Relaxed structures from a DFT study of cyclo[BBB] adsorbed on Rh(111)

They can include metastable forms and reference structures, such as a clean host or a free molecule. Learned potentials proposed many of the starting structures, and made any amorphous part.

A slab (B3Rh64), relaxed in rev-vdW-DF2 with the first 32 atoms held:
67
Lattice="10.7803 0 0 -5.3901 9.336 0 0 0 20" pbc="T T F"
Rh 0 1.556 6
Rh 2.695 1.556 6
Rh 5.39 1.556 6
Rh 8.085 1.556 6
Rh -1.347 3.89 6
Rh 1.347 3.89 6
Rh 4.043 3.89 6
Rh 6.738 3.89 6
Rh -2.695 6.224 6
Rh 0 6.224 6
Rh 2.695 6.224 6
Rh 5.39 6.224 6
Rh -4.043 8.558 6
Rh -1.348 8.558 6
Rh 1.348 8.558 6
Rh 4.043 8.558 6
Rh 1.347 0.778 8.2
Rh 4.043 0.778 8.2
Rh 6.738 0.778 8.2
Rh 9.433 0.778 8.2
Rh 0 3.112 8.2
Rh 2.695 3.112 8.2
Rh 5.39 3.112 8.2
Rh 8.085 3.112 8.2
Rh -1.347 5.446 8.2
Rh 1.347 5.446 8.2
Rh 4.043 5.446 8.2
Rh 6.738 5.446 8.2
Rh -2.695 7.78 8.2
Rh 0 7.78 8.2
Rh 2.695 7.78 8.2
Rh 5.39 7.78 8.2
Rh 4.037 7.005 10.336
Rh 2.688 -0.001 10.393
Rh 5.39 0 10.391
Rh 1.351 2.332 10.361
Rh 4.04 2.341 10.393
Rh 6.727 2.332 10.363
Rh 9.429 2.331 10.36
Rh 0.001 4.673 10.36
Rh 2.705 4.659 10.369
Rh 5.374 4.659 10.363
Rh 8.077 4.673 10.36
Rh -4.043 7.02 10.363
Rh -1.352 7.012 10.363
Rh 1.339 7.021 10.364
Rh -5.378 9.332 10.369
Rh 2.675 9.334 10.364
Rh 0.016 1.597 12.532
Rh 2.688 1.56 12.543
Rh 5.386 1.562 12.547
Rh 8.053 1.603 12.534
Rh -1.349 3.891 12.524
Rh 1.32 3.856 12.532
Rh 6.76 3.855 12.537
Rh 5.531 6.143 12.549
Rh -2.653 6.222 12.537
Rh -0.057 6.228 12.534
Rh -1.354 8.559 12.547
Rh 2.543 6.153 12.561
Rh 4.029 8.725 12.561
Rh 4.037 3.936 12.678
Rh -4.085 8.54 12.678
Rh 1.362 8.55 12.676
B 4.04 5.966 13.91
B 3.142 7.521 13.92
B 4.938 7.521 13.91

A slab (B3Rh64), relaxed in rev-vdW-DF2 with the first 32 atoms held:
67
Lattice="10.7803 0 0 -5.3901 9.336 0 0 0 20" pbc="T T F"
Rh 0 1.556 6
Rh 2.695 1.556 6
Rh 5.39 1.556 6
Rh 8.085 1.556 6
Rh -1.347 3.89 6
Rh 1.347 3.89 6
Rh 4.043 3.89 6
Rh 6.738 3.89 6
Rh -2.695 6.224 6
Rh 0 6.224 6
Rh 2.695 6.224 6
Rh 5.39 6.224 6
Rh -4.043 8.558 6
Rh -1.348 8.558 6
Rh 1.348 8.558 6
Rh 4.043 8.558 6
Rh 1.347 0.778 8.2
Rh 4.043 0.778 8.2
Rh 6.738 0.778 8.2
Rh 9.433 0.778 8.2
Rh 0 3.112 8.2
Rh 2.695 3.112 8.2
Rh 5.39 3.112 8.2
Rh 8.085 3.112 8.2
Rh -1.347 5.446 8.2
Rh 1.347 5.446 8.2
Rh 4.043 5.446 8.2
Rh 6.738 5.446 8.2
Rh -2.695 7.78 8.2
Rh 0 7.78 8.2
Rh 2.695 7.78 8.2
Rh 5.39 7.78 8.2
Rh -1.35 7.003 10.337
Rh 8.073 0.004 10.389
Rh 10.778 0.002 10.389
Rh 1.335 2.33 10.362
Rh 4.037 2.33 10.36
Rh 6.737 2.335 10.364
Rh 9.423 2.343 10.389
Rh -2.686 4.664 10.378
Rh -0.018 4.651 10.354
Rh 2.686 4.673 10.36
Rh 5.391 4.674 10.36
Rh -4.048 7.016 10.366
Rh 1.353 7.026 10.354
Rh 4.04 7.015 10.362
Rh -2.71 9.334 10.366
Rh 0.008 9.33 10.378
Rh -0.019 1.576 12.544
Rh 2.662 1.597 12.535
Rh 5.396 1.591 12.534
Rh 8.067 1.566 12.542
Rh 1.376 3.847 12.536
Rh 4.043 3.89 12.522
Rh 6.71 3.868 12.534
Rh 0.164 6.129 12.515
Rh 2.746 6.221 12.536
Rh 5.339 6.232 12.535
Rh 4.015 8.564 12.544
Rh -2.841 6.189 12.588
Rh -4.068 8.573 12.615
Rh -1.39 8.702 12.588
Rh -1.353 3.948 12.698
Rh 1.295 8.534 12.698
B -1.287 5.891 13.897
B -0.355 7.505 13.897
B -2.114 7.445 13.976

A slab (B3Rh64), relaxed in rev-vdW-DF2 with the first 32 atoms held:
67
Lattice="10.7803 0 0 -5.3901 9.336 0 0 0 20" pbc="T T F"
Rh 0 1.556 6
Rh 2.695 1.556 6
Rh 5.39 1.556 6
Rh 8.085 1.556 6
Rh -1.347 3.89 6
Rh 1.347 3.89 6
Rh 4.043 3.89 6
Rh 6.738 3.89 6
Rh -2.695 6.224 6
Rh 0 6.224 6
Rh 2.695 6.224 6
Rh 5.39 6.224 6
Rh -4.043 8.558 6
Rh -1.348 8.558 6
Rh 1.348 8.558 6
Rh 4.043 8.558 6
Rh 1.347 0.778 8.2
Rh 4.043 0.778 8.2
Rh 6.738 0.778 8.2
Rh 9.433 0.778 8.2
Rh 0 3.112 8.2
Rh 2.695 3.112 8.2
Rh 5.39 3.112 8.2
Rh 8.085 3.112 8.2
Rh -1.347 5.446 8.2
Rh 1.347 5.446 8.2
Rh 4.043 5.446 8.2
Rh 6.738 5.446 8.2
Rh -2.695 7.78 8.2
Rh 0 7.78 8.2
Rh 2.695 7.78 8.2
Rh 5.39 7.78 8.2
Rh 2.682 0.005 10.348
Rh 0.005 0.003 10.35
Rh 1.343 2.336 10.364
Rh 4.037 2.331 10.365
Rh 6.733 2.326 10.364
Rh 9.428 2.331 10.361
Rh -2.696 4.675 10.363
Rh -0.002 4.676 10.371
Rh 2.689 4.677 10.367
Rh 5.38 4.674 10.361
Rh -1.348 7.013 10.371
Rh 1.343 7.006 10.351
Rh 4.035 7.01 10.371
Rh 6.733 7.003 10.37
Rh -0.011 9.326 10.378
Rh 2.696 9.325 10.382
Rh -0.011 1.547 12.524
Rh 2.686 1.549 12.53
Rh 5.373 1.606 12.539
Rh 8.08 1.6 12.537
Rh -1.355 3.883 12.523
Rh 1.345 3.854 12.533
Rh 4.038 3.883 12.53
Rh 6.735 3.894 12.525
Rh -2.725 6.212 12.537
Rh 5.41 6.209 12.539
Rh -4.05 8.555 12.527
Rh -0.026 6.142 12.641
Rh 2.718 6.145 12.641
Rh -1.403 8.596 12.641
Rh 4.078 8.585 12.64
Rh 1.337 8.668 12.673
B -0.18 7.749 13.902
B 2.85 7.755 13.906
B 1.338 7.002 14.012
